Relaxed structures from a DFT study of an O vacancy near the interface of amorphous HfO2 on amorphous InGaZn4O7

They can include metastable forms and reference structures, such as a clean host or a free molecule. Learned potentials proposed many of the starting structures, and made any amorphous part.

A reaction's end (Ga11H2Hf40In11O156Zn44, charge +2), relaxed in HSE06:
264
Lattice="11 0 0 0 11 0 0 0 26.5684" pbc="T T T"
O 4.388 8.602 0.028
O 10.921 7.115 0.545
O 2.936 6.462 0.575
In 1.481 2.551 0.797
O 6.763 8.964 0.854
O 9.688 9.505 0.877
Zn 0.107 10.823 1.004
Zn 7.322 7.097 1.067
O 6.137 5.549 1.288
Zn 2.807 8.381 1.26
O 1.838 9.991 1.319
Zn 5.883 1.77 1.38
O 1.322 4.499 1.414
In 7.954 10.505 1.546
O 5.134 10.959 1.5
Zn 4.367 5.997 1.892
O 10.852 1.597 1.969
Zn 3.279 0.049 2.106
Zn 10.143 7.927 2.172
O 7.78 1.417 2.282
O 2.589 1.853 2.425
Zn 5.527 9.154 2.417
O 5.352 3.208 2.549
O 8.863 4.097 2.623
Zn 6.882 4.329 2.64
Ga 9.281 2.339 2.714
O 4.188 7.845 2.717
O 8.401 7.22 2.761
Zn 1.455 5.177 3.169
O 7.021 9.921 3.54
O 3.427 5.463 3.593
Zn 0.955 1.818 3.691
In 3.696 3.196 3.689
O 0.081 6.459 3.671
O 10.25 9.116 3.907
O 3.903 10.566 3.977
In 9.008 5.655 4.063
Zn 5.713 0.196 4.318
O 9.933 1.832 4.446
O 1.696 3.515 4.364
Ga 3.656 7.168 4.389
Zn 8.182 8.619 4.383
O 7.05 4.82 4.559
O 2.163 8.318 4.615
Zn 10.12 10.896 4.681
Ga 0.379 7.896 4.786
O 4.939 2.069 5.035
O 1.222 0.272 5.14
Ga 2.697 10.017 5.185
Zn 6.307 3.337 5.467
O 4.99 7.405 5.597
O 8.186 7.133 5.657
Zn 0.949 4.588 5.834
O 9.955 4.89 5.814
Zn 6.432 6.141 5.903
Zn 9.509 2.987 6.038
O 8.914 10.382 6.097
O 5.98 10.806 6.295
O 2.142 5.918 6.492
O 10.966 7.886 6.568
Zn 4.588 1.207 6.728
Ga 1.119 1.275 6.714
O 7.732 2.353 6.704
Zn 5.325 8.961 6.702
Ga 7.639 0.442 6.86
O 0.378 2.92 6.885
O 5.448 4.589 6.911
O 3.356 9.592 6.872
In 9.422 6.475 7.252
Zn 3.692 5.226 7.383
Zn 10.151 9.534 7.387
O 2.789 1.098 7.478
Zn 1.639 7.306 7.81
O 0.075 0.258 7.859
O 7.835 5.315 8.147
O 6.323 8.187 8.286
O 5.269 1.956 8.426
In 6.65 3.54 8.378
Ga 2.61 10.339 8.472
Zn 0.745 3.972 8.557
O 7.632 0.103 8.653
O 10.861 5.731 8.686
O 2.707 3.998 8.817
O 9.396 8.388 8.817
O 3.468 6.737 8.877
O 1.392 8.978 8.87
Zn 3.339 2.213 9.211
Zn 4.593 8.212 9.332
Zn 5.636 0.482 9.606
Ga 0.284 0.984 9.556
In 6.775 6.309 9.586
O 4.168 10.094 9.588
In 7.632 9.22 9.707
O 10.955 2.723 9.815
O 2.049 0.624 9.909
O 5.493 4.686 10.119
Zn 8.289 1.13 10.206
O 7.539 2.888 10.385
In 3.439 5.27 10.367
Ga 10.247 6.024 10.383
In 10.873 9.056 10.378
O 10.012 0.105 10.565
O 5.997 7.826 10.78
O 8.423 6.078 10.913
O 4.227 1.807 10.986
O 6.858 10.886 11.016
O 0.347 7.235 11.184
Zn 5.729 3.053 11.359
Zn 8.551 4.117 11.55
O 8.805 8.908 11.492
In 3.364 10.757 11.526
Zn 0.596 3.152 11.575
O 10.458 4.671 11.65
O 2.394 4.21 11.843
O 1.571 9.717 11.949
O 3.596 6.652 12.051
Zn 1.972 7.849 12.214
Ga 5.103 7.635 12.408
Zn 9.293 10.624 12.363
Zn 2.909 2.372 12.47
Zn 8.28 7.36 12.562
O 4.634 9.404 12.643
Zn 6.457 10.172 12.71
O 0.927 1.885 12.974
Zn 0.039 5.655 13.205
O 5.502 3.384 13.275
O 8.28 3.953 13.447
O 6.427 6.852 13.413
O 3.686 0.746 13.461
H 5.805 0.899 13.461
Zn 2.852 5.234 13.491
O 8.435 0.836 13.63
H 6.548 0.988 13.651
Zn 1.113 10.754 13.735
O 1.446 6.898 13.807
O 10.289 9.865 13.845
Zn 6.549 4.879 13.923
O 9.504 6.707 13.963
O 7.241 9.365 14.214
Ga 8.691 2.471 14.449
O 2.871 3.183 14.36
Zn 10.902 8.132 14.461
O 10.838 4.351 14.705
Zn 3.933 10.09 14.678
Hf 4.588 2.334 14.776
Hf 0.932 2.609 14.993
O 2.033 9.409 14.963
O 4.479 8.223 15.211
O 3.196 5.652 15.305
Hf 8.796 10.27 15.271
O 1.423 0.77 15.479
Hf 9.27 5.346 15.53
Hf 6.545 7.8 15.509
O 10.032 1.883 15.596
O 7.248 5.781 15.559
Hf 2.517 7.528 15.78
O 4.858 0.718 15.978
O 8.208 3.575 16.046
O 5.057 3.751 16.136
O 8.524 8.293 16.105
O 0.522 7.473 16.236
O 7.712 0.676 16.302
O 10.377 9.89 16.473
O 1.734 3.356 16.743
O 6.119 9.273 16.97
Hf 1.364 10.416 16.982
Hf 3.311 4.659 17.057
O 5.674 6.724 17.101
Hf 8.865 2.094 17.447
Hf 6.523 4.878 17.44
O 9.55 5.99 17.381
O 2.816 9.026 17.36
Hf 6.006 0.219 17.549
Hf 10.089 8.055 17.532
O 3.074 6.567 17.66
Hf 4.604 8.194 18.008
O 2.085 0.867 18.108
O 10.374 0.982 18.25
O 10.216 3.507 18.268
Hf 0.974 2.416 18.524
O 7.603 3.398 18.536
O 4.825 4.482 18.493
O 0.23 9.501 18.691
O 7.73 0.722 18.781
O 4.834 10.112 18.816
O 7.457 6.005 18.947
O 8.671 8.824 18.876
O 2.314 4.037 19.098
O 5.249 1.681 19.167
Hf 9.159 4.946 19.349
O 0.49 7.037 19.348
Hf 9.461 10.662 19.609
O 5.512 7.667 19.772
Hf 4.197 3.334 20.063
Hf 7.603 7.752 20.213
Hf 1.666 5.68 20.269
Hf 1.11 8.794 20.371
Hf 4.399 0.071 20.465
O 0.758 2.05 20.503
Hf 7.227 2.114 20.459
O 2.462 10.341 20.559
O 10.857 4.732 20.713
O 2.715 7.505 20.726
O 9.087 1.295 20.795
O 8.56 3.758 20.859
O 8.999 6.518 20.876
O 3.385 1.733 21.123
O 5.866 3.567 21.079
O 10.929 10.394 21.072
O 6.239 0.508 21.289
O 3.428 4.89 21.264
O 8.396 9.636 21.264
Hf 10.218 2.795 21.606
Hf 4.655 7.5 21.652
O 4.724 9.559 21.838
Hf 1.643 0.73 21.861
O 10.986 8 22.049
O 6.724 8.057 22.09
O 1.318 5.873 22.366
Hf 10.079 5.982 22.529
O 5.69 5.975 22.575
O 7.489 2.396 22.715
Hf 6.619 10.082 22.663
O 1.543 3.123 22.833
O 10.835 1.154 22.927
Hf 9.914 9.881 22.853
Hf 6.487 4.144 22.984
O 1.595 9.73 23.032
O 10.22 3.998 23.244
Hf 2.81 4.517 23.162
O 8.192 5.518 23.383
O 3.574 7.451 23.369
Hf 1.539 7.694 23.453
O 4.568 3.496 23.613
O 8.288 10.866 23.593
O 8.898 8.2 23.701
O 2.412 0.958 23.773
Hf 7.087 7.131 24.046
O 5.694 0.579 24.196
O 6.093 8.926 24.443
Hf 0.459 2.439 24.517
O 10.935 6.719 24.489
Hf 7.682 1.516 24.627
Hf 4.064 1.862 24.831
O 2.42 5.716 24.768
O 10.745 9.71 24.771
O 7.195 3.625 24.974
Zn 9.112 4.131 24.957
Hf 1.837 10.414 25.025
O 9.493 2.085 25.08
O 5.601 6.104 25.185
O 2.078 8.386 25.3
Hf 3.911 7.136 25.397
O 2.372 2.972 25.467
Hf 9.839 8.109 25.638
O 3.657 0.041 25.773
O 10.961 4.096 25.758
O 8.163 7.038 25.863
O 0.819 0.927 26.019
Hf 5.549 10.179 26.018
Zn 5.899 4.409 26.244
O 7.221 0.412 26.311
O 5.101 2.609 26.34
Hf 1.069 5.67 26.35
